Relaxed structures: Pm-3m MgAu(100) on Fm-3m ZrN(100)

1 cell of MgAu(100) on 1 of ZrN(100), with [001] along [011]; the film is strained by −0.4% and −0.4% in the plane and +0.8% along its normal. The learned potential PET-MAD placed the film on the substrate, for up to three pairs of terminations. DFT then relaxed up to 6 Å on each side of the interface, with the rest of the substrate held and the rest of the film rigid, and the same atoms of each slab alone.

The interface (4 Au, 4 Mg, 6 N and 6 Zr atoms), relaxed in r2SCAN+rVV10:
20
Lattice="3.2387 0 0 0 3.2387 0 0 0 38.4" pbc="T T F"
N 0.004 0.001 6.778
Zr 1.621 1.62 6.982
N 1.621 1.619 9.133
Zr 3.238 3.237 9.166
N 0 0 11.443
Zr 1.619 1.619 11.443
Zr 0 0 13.733
N 1.619 1.619 13.733
N 0 0 16.026
Zr 1.619 1.619 16.006
Zr 0 0 18.233
N 1.619 1.619 18.313
Mg 1.619 1.619 20.477
Au 0 0 21.891
Mg 1.619 1.619 23.58
Au 0 3.238 25.183
Mg 1.619 1.619 26.817
Au 0 0.001 28.437
Mg 1.617 1.617 30.151
Au 3.236 3.236 31.629

The strained slab of Pm-3m MgAu(100) alone (4 Au and 4 Mg atoms), relaxed in r2SCAN+rVV10:
8
Lattice="3.2387 0 0 0 3.2387 0 0 0 25.6" pbc="T T F"
Mg 1.621 1.62 7.233
Au 0.001 0.001 8.694
Mg 1.62 1.619 10.371
Au 0.001 3.237 12.002
Mg 1.62 1.617 13.62
Au 0.001 3.238 15.24
Mg 1.617 1.616 16.954
Au 3.236 3.235 18.432

The interface (4 Au, 4 Mg, 6 N and 6 Zr atoms), relaxed in r2SCAN+rVV10:
20
Lattice="3.2387 0 0 0 3.2387 0 0 0 38.4" pbc="T T F"
N 0.004 0.001 6.547
Zr 1.621 1.62 6.75
N 1.621 1.619 8.902
Zr 3.238 3.237 8.934
N 0 0 11.211
Zr 1.619 1.619 11.211
Zr 0 0 13.501
N 1.619 1.619 13.501
Zr 1.641 1.603 15.765
N 0.019 3.224 15.889
N 1.643 1.601 17.976
Zr 0.044 3.205 18.167
Au 1.892 1.425 20.458
Mg 0.244 3.064 22.011
Au 1.868 1.441 23.7
Mg 0.259 3.053 25.314
Au 1.884 1.429 26.957
Mg 0.264 3.05 28.572
Au 1.883 1.43 30.274
Mg 0.261 3.05 31.764

The strained slab of Pm-3m MgAu(100) alone (4 Au and 4 Mg atoms), relaxed in r2SCAN+rVV10:
8
Lattice="3.2387 0 0 0 3.2387 0 0 0 25.6" pbc="T T F"
Au 1.953 1.379 7.207
Mg 0.334 2.998 8.704
Au 1.953 1.379 10.399
Mg 0.335 2.998 11.998
Au 1.954 1.377 13.625
Mg 0.334 2.998 15.24
Au 1.953 1.378 16.942
Mg 0.332 2.998 18.432
